Relaxed surfaces of Cu3AlTi (R-3m)

Miller indices refer to the conventional cell with roughly a = 4.2 Å, c = 25.7 Å. A slab's termination, or an adsorbate's site, needn't be the most stable one. Unless it was free, the lattice is the bulk crystal's, which may come from another functional.

A (11-20) slab (10 Al, 30 Cu and 10 Ti atoms, net moment 11.7 μB), relaxed in r2SCAN with the first 10 atoms held:
50
Lattice="7.2511 0 0 2.417 8.6967 0 0 0 23.0729" pbc="T T F"
Cu 0 0 11.536
Ti 2.417 0.87 11.536
Cu 4.834 1.895 11.536
Al 7.251 2.634 11.536
Cu 2.417 3.512 11.536
Cu 4.834 4.348 11.536
Cu 7.251 5.185 11.536
Al 2.417 6.062 11.536
Cu 4.834 6.802 11.536
Ti 7.251 7.826 11.536
Cu 0 0 7.236
Ti 2.432 0.87 7.3
Al 7.261 2.613 7.336
Al 2.407 6.084 7.336
Ti 7.236 7.826 7.3
Cu 4.836 1.897 7.385
Cu 4.832 6.8 7.385
Cu 2.369 3.572 7.521
Cu 7.299 5.125 7.521
Cu 4.834 4.348 7.562
Cu 3.626 0 9.408
Ti 6.066 0.83 9.368
Cu 1.245 1.897 9.442
Cu 8.424 6.8 9.442
Ti 3.602 7.867 9.368
Al 3.662 2.644 9.455
Cu 6.103 3.468 9.489
Cu 3.565 5.228 9.489
Al 6.007 6.053 9.455
Cu 1.209 4.348 9.585
Cu 1.209 4.348 13.488
Cu 1.245 1.897 13.631
Al 3.662 2.644 13.618
Cu 6.103 3.468 13.584
Cu 3.565 5.228 13.584
Al 6.007 6.053 13.618
Cu 8.424 6.8 13.631
Cu 3.626 0 13.665
Ti 6.066 0.83 13.705
Ti 3.602 7.867 13.705
Cu 4.834 4.348 15.511
Cu 2.369 3.572 15.552
Cu 7.299 5.125 15.552
Cu 4.836 1.897 15.688
Al 7.261 2.613 15.737
Al 2.407 6.084 15.737
Cu 4.832 6.8 15.688
Cu 0 0 15.837
Ti 2.432 0.87 15.773
Ti 7.236 7.826 15.773

A (1 0 -1 10) slab (10 Al, 30 Cu and 10 Ti atoms, net moment 9.1 μB), relaxed in r2SCAN with the first 10 atoms held:
50
Lattice="4.1864 0 0 0 14.8891 0 0 0 23.4229" pbc="T T F"
Cu 0 12.072 11.585
Cu 0 0.089 11.684
Cu 2.093 1.559 11.711
Cu 0 3.028 11.738
Al 2.093 4.522 11.732
Ti 2.093 7.514 11.712
Cu 0 9.003 11.711
Ti 2.093 10.493 11.711
Al 2.093 13.485 11.691
Cu 0 5.935 11.838
Ti 2.093 1.515 7.401
Ti 2.093 4.596 7.421
Cu 0 6.277 7.417
Al 2.093 13.49 7.446
Al 2.093 7.62 7.516
Cu 0 9.193 7.548
Cu 0 2.849 7.629
Cu 0 12.12 7.61
Cu 0 14.88 7.619
Cu 2.093 10.704 7.658
Ti 0 4.546 9.486
Ti 0 7.592 9.544
Cu 2.093 9.148 9.527
Cu 2.093 0.062 9.601
Cu 2.093 2.945 9.613
Cu 2.093 6.029 9.642
Al 0 10.604 9.596
Cu 2.093 12.125 9.626
Al 0 1.496 9.659
Cu 0 13.546 9.682
Cu 0 4.461 13.741
Cu 2.093 0.173 13.81
Al 0 1.622 13.764
Cu 2.093 3.056 13.822
Cu 2.093 5.882 13.797
Al 0 7.403 13.827
Cu 2.093 11.978 13.781
Cu 2.093 8.859 13.896
Ti 0 10.415 13.879
Ti 0 13.461 13.937
Cu 0 0.269 15.794
Cu 0 3.127 15.804
Cu 0 5.887 15.813
Cu 2.093 7.303 15.765
Cu 0 8.813 15.875
Al 2.093 10.387 15.907
Ti 2.093 1.603 16.022
Al 2.093 4.517 15.976
Cu 0 11.73 16.006
Ti 2.093 13.411 16.002

A (0001) slab (8 Al, 24 Cu and 8 Ti atoms, net moment 6.6 μB), relaxed in r2SCAN with the first 22 atoms held:
40
Lattice="4.1864 0 0 0 7.2511 0 0 0 32.0933" pbc="T T F"
Cu 2.093 1.209 11.698
Cu 0 4.834 11.698
Ti 0 0 12.569
Ti 2.093 3.626 12.569
Cu 0 2.417 13.593
Cu 2.093 6.043 13.593
Al 2.093 1.209 14.333
Al 0 4.834 14.333
Cu 0 0 15.21
Cu 2.093 3.626 15.21
Cu 0 2.417 16.047
Cu 2.093 6.043 16.047
Cu 2.093 1.209 16.883
Cu 0 4.834 16.883
Al 0 0 17.761
Al 2.093 3.626 17.761
Cu 0 2.417 18.5
Cu 2.093 6.043 18.5
Ti 2.093 1.209 19.525
Ti 0 4.834 19.525
Cu 0 0 20.395
Cu 2.093 3.626 20.395
Cu 0 7.242 7.783
Cu 2.093 6.008 8.247
Cu 0 2.419 8.3
Al 2.093 1.144 8.988
Al 0 4.884 9.029
Cu 2.093 3.6 9.412
Cu 0 0.028 10.097
Ti 0 2.521 10.735
Ti 2.093 5.92 10.778
Ti 0 2.539 21.315
Ti 2.093 5.939 21.358
Cu 2.093 1.181 21.997
Cu 0 4.86 22.682
Al 0 0.065 23.105
Al 2.093 3.575 23.064
Cu 0 2.452 23.846
Cu 2.093 6.041 23.793
Cu 2.093 1.217 24.311

A (0 1 -1 11) slab (12 Al, 36 Cu and 12 Ti atoms, net moment 12 μB), relaxed in r2SCAN with the first 24 atoms held:
60
Lattice="4.1864 0 0 2.0932 15.8857 0 0 0 27.7526" pbc="T T F"
Cu 2.093 11.249 11.539
Al 4.186 15.725 11.759
Cu 4.186 4.27 11.909
Ti 2.093 8.75 12.134
Cu 4.186 1.789 12.532
Cu 4.186 13.298 12.463
Cu 2.093 6.166 12.6
Ti 4.186 10.714 12.929
Cu 2.093 15.194 13.155
Al 2.093 3.739 13.304
Cu 4.186 8.215 13.524
Al 2.093 12.691 13.744
Cu 2.093 1.236 13.893
Ti 4.186 5.716 14.119
Cu 2.093 10.264 14.448
Cu 4.186 14.641 14.517
Cu 4.186 3.132 14.585
Ti 2.093 7.68 14.914
Cu 4.186 12.16 15.14
Al 4.186 0.705 15.289
Cu 2.093 5.181 15.509
Al 4.186 9.657 15.729
Cu 2.093 14.087 15.878
Ti 2.093 2.682 16.104
Al 4.186 13.108 7.625
Cu 4.186 10.454 8.147
Ti 2.093 14.924 8.089
Cu 2.093 12.035 8.415
Ti 2.093 1.124 8.765
Cu 4.186 7.953 8.935
Al 2.093 9.634 9.299
Cu 4.186 5.471 9.415
Cu 4.186 14.664 9.627
Al 4.186 2.924 9.827
Cu 2.093 7.06 9.923
Ti 4.186 11.907 10.108
Cu 4.186 0.458 10.353
Cu 2.093 4.579 10.456
Cu 4.186 9.394 10.778
Ti 2.093 13.733 10.816
Cu 2.093 2.26 11.202
Al 4.186 6.836 11.378
Cu 4.186 7.069 16.279
Cu 2.093 11.664 16.437
Cu 2.093 0.128 16.637
Ti 4.186 4.546 16.99
Cu 2.093 9.329 17.175
Al 4.186 13.537 17.32
Cu 4.186 1.896 17.364
Al 2.093 6.8 17.752
Cu 4.186 11.041 17.76
Cu 4.186 8.488 18.15
Ti 2.093 15.392 18.135
Cu 2.093 12.842 18.506
Cu 2.093 4.421 18.63
Cu 4.186 6.015 18.936
Ti 2.093 1.688 18.952
Al 4.186 3.408 19.543
Cu 4.186 15.04 19.521
Cu 4.186 0.835 20.196

A (02-27) slab (14 Al, 42 Cu and 14 Ti atoms, net moment 14.1 μB), relaxed in r2SCAN with the first 26 atoms held:
70
Lattice="4.1864 0 0 2.0932 19.3415 0 0 0 25.9485" pbc="T T F"
Cu 2.093 15.523 10.868
Al 2.093 4.923 11.088
Cu 4.186 13.54 11.248
Cu 4.186 2.853 11.425
Cu 2.093 11.507 11.603
Al 2.093 0.783 11.763
Cu 4.186 9.525 11.982
Ti 2.093 18.01 12.078
Cu 2.093 7.292 12.241
Ti 4.186 15.916 12.403
Cu 4.186 5.06 12.499
Al 2.093 13.801 12.719
Cu 2.093 3.077 12.878
Cu 4.186 11.731 13.056
Cu 4.186 1.044 13.233
Al 2.093 9.661 13.393
Cu 4.186 18.402 13.613
Ti 4.186 7.546 13.708
Cu 2.093 16.17 13.871
Ti 2.093 5.452 14.034
Cu 4.186 13.938 14.129
Al 4.186 3.337 14.349
Cu 2.093 11.955 14.508
Cu 2.093 1.267 14.686
Cu 4.186 9.922 14.863
Al 2.093 18.539 15.023
Cu 2.093 19.105 7.272
Cu 4.186 17.364 7.644
Ti 2.093 8.408 7.711
Al 4.186 6.594 7.864
Cu 2.093 14.989 8.249
Cu 2.093 4.015 8.291
Al 4.186 2.368 8.498
Cu 4.186 13.223 8.549
Ti 2.093 0.404 8.6
Cu 4.186 9.418 8.691
Cu 2.093 11.052 8.705
Cu 2.093 6.315 9.1
Ti 2.093 17.493 9.133
Al 4.186 15.529 9.478
Cu 4.186 4.667 9.567
Cu 2.093 13.207 9.873
Cu 2.093 2.549 10.1
Al 4.186 11.308 10.167
Cu 4.186 0.598 10.342
Ti 2.093 9.06 10.307
Cu 4.186 18.015 10.53
Ti 4.186 7.137 10.615
Cu 2.093 7.948 15.184
Cu 4.186 5.498 15.53
Ti 4.186 16.305 15.462
Cu 2.093 3.55 15.822
Ti 2.093 14.389 15.81
Al 4.186 12.153 15.934
Cu 4.186 1.609 16.016
Cu 2.093 10.225 16.246
Cu 4.186 18.736 16.52
Al 4.186 8.014 16.552
Ti 2.093 5.91 17.038
Cu 2.093 17.084 16.976
Cu 2.093 12.38 17.404
Cu 4.186 14.017 17.437
Al 2.093 1.698 17.498
Ti 4.186 3.839 17.549
Cu 4.186 10.272 17.572
Cu 4.186 0.052 17.759
Cu 2.093 8.399 17.875
Al 4.186 16.81 18.219
Cu 4.186 6.475 18.397
Ti 2.093 15.015 18.427

A (0001) slab (4 Al, 12 Cu and 4 Ti atoms, net moment 3.4 μB), relaxed in r2SCAN with the first 10 atoms held:
20
Lattice="4.1864 0 0 -2.0932 3.6256 0 0 0 31.2569" pbc="T T F"
Cu 2.093 1.209 11.698
Ti 0 0 12.569
Cu 0 2.417 13.593
Al 2.093 1.209 14.333
Cu 0 0 15.21
Cu 0 2.417 16.047
Cu 2.093 1.209 16.883
Al 0 0 17.761
Cu 0 2.417 18.5
Ti 2.093 1.209 19.525
Cu 0 0 7.688
Cu 0 2.417 8.188
Al 2.093 1.209 8.875
Cu 0 0 9.994
Ti 0 2.417 10.794
Cu 0 0 20.256
Ti 0 2.417 21.293
Cu 2.093 1.209 22.557
Al 0 0 22.852
Cu 0 2.417 23.663

A (11-23) slab (12 Al, 36 Cu and 12 Ti atoms, net moment 13.3 μB), relaxed in r2SCAN with the first 22 atoms held:
60
Lattice="7.2511 0 0 -1.2085 8.945 0 0 0 26.7149" pbc="T T F"
Cu 6.043 1.945 11.224
Cu 1.209 2.758 11.42
Cu 3.626 3.571 11.616
Al 6.043 4.424 11.821
Cu 1.209 5.144 11.994
Ti 3.626 6.14 12.234
Cu 6.043 6.986 12.438
Ti 1.209 7.832 12.641
Cu 3.626 8.828 12.881
Al 0 0.602 13.054
Cu 2.417 1.455 13.26
Cu 4.834 2.268 13.455
Cu 0 3.081 13.651
Al 2.417 3.935 13.856
Cu 4.834 4.654 14.029
Ti 0 5.65 14.269
Cu 2.417 6.496 14.473
Ti 4.834 7.342 14.676
Cu 0 8.338 14.916
Al 3.626 0.112 15.089
Cu 6.043 0.965 15.295
Cu 1.209 1.778 15.49
Cu 1.212 3.712 7.768
Cu 3.605 4.477 7.785
Al 5.989 5.441 7.791
Cu 1.187 6.111 7.991
Ti 3.633 7.036 8.138
Cu 5.945 8.174 8.291
Ti 1.217 8.786 8.454
Cu 4.877 0.776 8.785
Al 0.058 1.679 8.942
Cu 2.574 2.35 9.208
Cu 4.898 3.13 9.416
Cu -0.132 4.102 9.675
Al 2.331 4.881 9.839
Cu 4.759 5.546 10.003
Ti -0.101 6.693 10.109
Cu 2.35 7.436 10.335
Ti 4.827 8.288 10.539
Cu 1.23 0.353 10.797
Al 3.649 1.048 11.005
Cu 3.572 2.637 15.616
Al 6.007 3.395 15.906
Cu 1.153 4.207 16.087
Ti 3.605 5.214 16.376
Cu 6.099 5.83 16.49
Ti 1.253 6.798 16.862
Cu 3.654 7.96 16.871
Al 6.093 8.533 17.025
Cu 2.423 0.443 17.391
Cu 4.717 1.453 17.431
Cu -0.062 2.079 17.702
Al 2.402 2.887 17.894
Cu 4.854 3.781 18.118
Ti 0.081 4.72 18.448
Cu 2.623 5.243 18.677
Ti 4.911 6.445 18.703
Cu 0.037 7.584 18.924
Cu 5.998 0.069 19.026
Al 2.539 7.859 19.103

A (02-21) slab (12 Al, 36 Cu and 12 Ti atoms, net moment 12.2 μB), relaxed in r2SCAN with the first 22 atoms held:
60
Lattice="4.1864 0 0 -2.0932 17.4353 0 0 0 25.3679" pbc="T T F"
Al 0 14.556 10.784
Cu 0 17.184 10.967
Al 2.093 2.377 11.149
Cu 2.093 4.921 11.326
Ti 2.093 7.556 11.509
Cu 2.093 10.315 11.701
Cu 2.093 12.762 11.871
Cu 2.093 15.21 12.041
Ti 0 0.533 12.233
Cu 0 3.168 12.416
Al 0 5.713 12.593
Cu 0 8.341 12.775
Al 0 10.969 12.958
Cu 0 13.513 13.135
Ti 0 16.148 13.318
Cu 2.093 1.471 13.509
Cu 2.093 3.919 13.679
Cu 2.093 6.367 13.85
Ti 2.093 9.125 14.041
Cu 2.093 11.76 14.224
Al 2.093 14.305 14.401
Cu 2.093 16.933 14.584
Cu 2.093 17.272 7.343
Al 0 2.558 7.71
Cu 0 5.087 8.09
Ti 0 7.823 8.089
Cu 0 10.524 8.3
Cu 0 15.573 8.403
Ti 2.093 0.832 8.497
Cu 0 13.018 8.637
Cu 2.093 3.588 8.676
Cu 2.093 9.052 8.804
Al 2.093 6.196 8.938
Al 2.093 11.444 9.308
Cu 2.093 13.909 9.506
Ti 2.093 16.413 9.634
Cu 0 1.554 9.991
Cu 0 3.941 10.182
Cu 0 6.417 10.279
Ti 0 9.245 10.396
Cu 0 11.918 10.758
Al 0 2.122 14.733
Cu 0 4.753 14.783
Ti 0 7.437 15.155
Cu 0 10.246 15.265
Cu 0 12.735 15.351
Cu 0 15.155 15.581
Ti 2.093 0.217 16.027
Cu 2.093 2.764 16.036
Al 2.093 5.233 16.236
Al 2.093 10.446 16.615
Cu 2.093 7.624 16.747
Cu 2.093 13.035 16.823
Cu 0 3.698 16.91
Cu 0 1.252 17.027
Ti 2.093 15.892 17.07
Cu 0 6.161 17.248
Cu 0 11.544 17.431
Ti 0 8.839 17.483
Al 0 14.028 17.75

A (10-17) slab (8 Al, 24 Cu and 8 Ti atoms, net moment 7.4 μB), relaxed in r2SCAN with the first 15 atoms held:
40
Lattice="4.1864 0 0 -2.0932 12.1325 0 0 0 24.8358" pbc="T T F"
Al 0 6.944 10.711
Cu 2.093 8.416 10.965
Cu 0 9.858 11.248
Cu 2.093 11.3 11.531
Al 2.093 0.64 11.786
Cu 0 2.013 12.136
Ti 2.093 3.59 12.288
Cu 0 5.056 12.548
Ti 2.093 6.522 12.807
Cu 0 8.099 12.959
Al 2.093 9.472 13.31
Cu 0 10.944 13.564
Cu 0 0.254 13.847
Cu 2.093 1.696 14.13
Al 0 3.168 14.385
Ti 2.093 1.504 7.643
Cu 2.093 11.995 7.559
Cu 0 3.112 7.831
Al 2.093 4.424 8.167
Cu 0 5.929 8.436
Cu 2.093 7.343 8.783
Cu 0 8.732 8.994
Al 2.093 10.132 9.208
Cu 0 11.523 9.319
Ti 0 1.04 9.625
Cu 2.093 2.476 10.021
Ti 0 4.016 10.163
Cu 2.093 5.559 10.435
Cu 2.093 4.552 14.677
Ti 0 6.118 14.926
Cu 2.093 7.672 15.05
Ti 0 9.125 15.56
Cu 2.093 10.707 15.61
Al 0 12.032 15.939
Cu 0 1.337 16.084
Cu 2.093 2.741 16.307
Cu 0 4.227 16.642
Al 2.093 5.751 16.906
Cu 0 7.053 17.257
Ti 2.093 8.679 17.408

A (0 1 -1 14) slab (14 Al, 42 Cu and 14 Ti atoms, net moment 12.7 μB), relaxed in r2SCAN with the first 29 atoms held:
70
Lattice="4.1864 0 0 0 19.0235 0 0 0 27.1037" pbc="T T F"
Al 0 11.046 11.306
Cu 2.093 1.617 11.467
Cu 0 8.496 11.63
Ti 2.093 18.023 11.66
Cu 0 5.964 11.991
Cu 2.093 15.475 11.991
Ti 2.093 12.928 12.322
Cu 0 3.431 12.352
Cu 2.093 10.31 12.516
Al 0 0.881 12.677
Al 2.093 7.822 12.963
Cu 0 17.416 13.124
Cu 2.093 5.271 13.288
Ti 0 14.798 13.318
Cu 2.093 2.739 13.649
Cu 0 12.251 13.649
Cu 2.093 0.207 14.01
Ti 0 9.703 13.98
Cu 0 7.085 14.174
Al 2.093 16.68 14.334
Al 0 4.597 14.621
Cu 2.093 14.192 14.781
Cu 0 2.047 14.945
Ti 2.093 11.574 14.975
Cu 2.093 9.026 15.306
Cu 0 18.538 15.306
Ti 2.093 6.479 15.637
Cu 0 16.006 15.667
Cu 2.093 3.861 15.831
Ti 0 3.65 7.378
Cu 0 0.944 7.81
Al 0 17.473 8.112
Cu 2.093 2.431 8.202
Ti 2.093 5.148 8.408
Cu 0 14.903 8.536
Ti 2.093 0.022 9.007
Cu 2.093 16.415 8.963
Cu 0 12.405 9.051
Cu 0 9.9 9.218
Al 0 7.382 9.417
Al 2.093 13.997 9.584
Ti 0 2.453 9.814
Cu 0 4.986 9.818
Cu 2.093 11.446 9.925
Cu 2.093 8.978 10.247
Cu 0 19.004 10.471
Ti 0 16.272 10.585
Cu 2.093 6.578 10.698
Al 2.093 4.085 11.028
Cu 0 13.687 11.036
Al 0 13.393 15.93
Al 2.093 1.4 16.337
Cu 0 10.793 16.255
Ti 0 8.25 16.723
Cu 2.093 17.981 16.675
Cu 0 5.618 16.792
Cu 2.093 15.539 17.029
Ti 0 3.184 17.308
Cu 2.093 13.033 17.35
Cu 0 0.585 17.495
Al 2.093 10.426 17.704
Al 0 17.135 17.802
Cu 0 14.579 18.014
Cu 0 12.056 18.234
Ti 2.093 5.209 18.35
Cu 2.093 7.962 18.33
Cu 2.093 2.617 18.657
Cu 0 9.519 18.799
Al 0 6.853 19.139
Cu 0 4.232 19.529

A (01-15) slab (8 Al, 24 Cu and 8 Ti atoms, net moment 9 μB), relaxed in r2SCAN with the first 20 atoms held:
40
Lattice="4.1864 0 0 2.0932 10.5899 0 0 0 25.224" pbc="T T F"
Ti 2.093 0.271 10.342
Cu 2.093 4.507 10.342
Al 4.186 6.604 10.327
Ti 2.093 8.742 10.342
Al 4.186 2.409 10.356
Cu 2.093 6.522 11.742
Cu 2.093 2.441 11.85
Cu 4.186 4.504 11.812
Cu 4.186 8.767 11.831
Cu 4.186 0.423 11.919
Al 2.093 0.341 13.334
Cu 4.186 2.438 13.319
Al 2.093 4.535 13.305
Ti 4.186 6.673 13.319
Ti 2.093 8.792 13.32
Cu 4.186 4.453 14.719
Cu 4.186 0.372 14.827
Cu 2.093 2.435 14.789
Cu 2.093 6.698 14.808
Cu 4.186 8.944 14.897
Ti 4.186 2.419 7.17
Ti 2.093 0.256 7.293
Al 2.093 4.546 7.529
Cu 4.186 6.254 7.548
Al 2.093 8.909 7.477
Cu 4.186 8.467 8.666
Cu 2.093 2.42 8.849
Cu 2.093 6.678 8.807
Cu 4.186 0.51 8.852
Cu 4.186 4.385 8.974
Cu 2.093 0.441 16.193
Al 4.186 2.516 16.318
Ti 2.093 4.6 16.345
Al 2.093 8.764 16.33
Ti 4.186 6.715 16.367
Cu 4.186 0.347 17.537
Cu 2.093 2.347 17.646
Cu 4.186 9.09 17.61
Cu 4.186 4.618 17.855
Cu 2.093 6.63 17.869

A (10-11) slab (12 Al, 36 Cu and 12 Ti atoms, net moment 10.7 μB), relaxed in r2SCAN with the first 22 atoms held:
60
Lattice="8.3729 0 0 -2.0932 8.7802 0 0 0 25.4732" pbc="T T F"
Cu 0 4.64 10.941
Cu 4.186 4.64 10.941
Cu 0 2.209 11.279
Cu 4.186 2.209 11.279
Ti 2.093 8.251 11.659
Ti 6.28 8.251 11.659
Cu 2.093 5.634 12.023
Cu 6.28 5.634 12.023
Al 2.093 3.108 12.374
Al 6.28 3.108 12.374
Cu 2.093 0.499 12.737
Cu 6.28 0.499 12.737
Al 0 6.67 13.099
Al 4.186 6.67 13.099
Cu 0 4.144 13.45
Cu 4.186 4.144 13.45
Ti 0 1.527 13.814
Ti 4.186 1.527 13.814
Cu 2.093 7.569 14.194
Cu 6.28 7.569 14.194
Cu 2.093 5.139 14.532
Cu 6.28 5.139 14.532
Cu 2.099 4.352 7.828
Cu 2.102 1.81 7.892
Cu 6.278 1.846 7.927
Ti 0.096 7.908 8.22
Ti 4.099 7.933 8.237
Cu 0.005 0.414 8.642
Cu -0.051 5.315 8.618
Cu 4.236 5.362 8.616
Cu 4.187 0.538 8.757
Al 0.04 2.858 8.761
Al 4.152 2.931 8.754
Al 6.283 6.532 9.346
Al 2.093 6.333 9.458
Cu 6.288 3.885 9.729
Cu 2.088 3.658 10.074
Ti 2.069 0.956 10.213
Ti 6.307 1.059 10.195
Cu -0.009 7.024 10.656
Cu 4.198 7.052 10.656
Cu 6.268 2.726 14.817
Cu 2.102 2.755 14.817
Ti 2.117 0.042 15.26
Ti 4.159 8.72 15.278
Cu 0.006 6.12 15.399
Cu 4.178 5.894 15.744
Al 0 3.445 16.015
Al 4.183 3.246 16.128
Cu -0.001 0.46 16.716
Al 6.314 6.848 16.719
Al 2.053 6.921 16.712
Cu 4.182 0.584 16.831
Cu 6.23 4.416 16.857
Cu 2.144 4.463 16.856
Ti 6.367 1.845 17.236
Ti 1.997 1.87 17.253
Cu 4.188 7.932 17.546
Cu -0.006 5.426 17.645
Cu -0.009 7.968 17.581
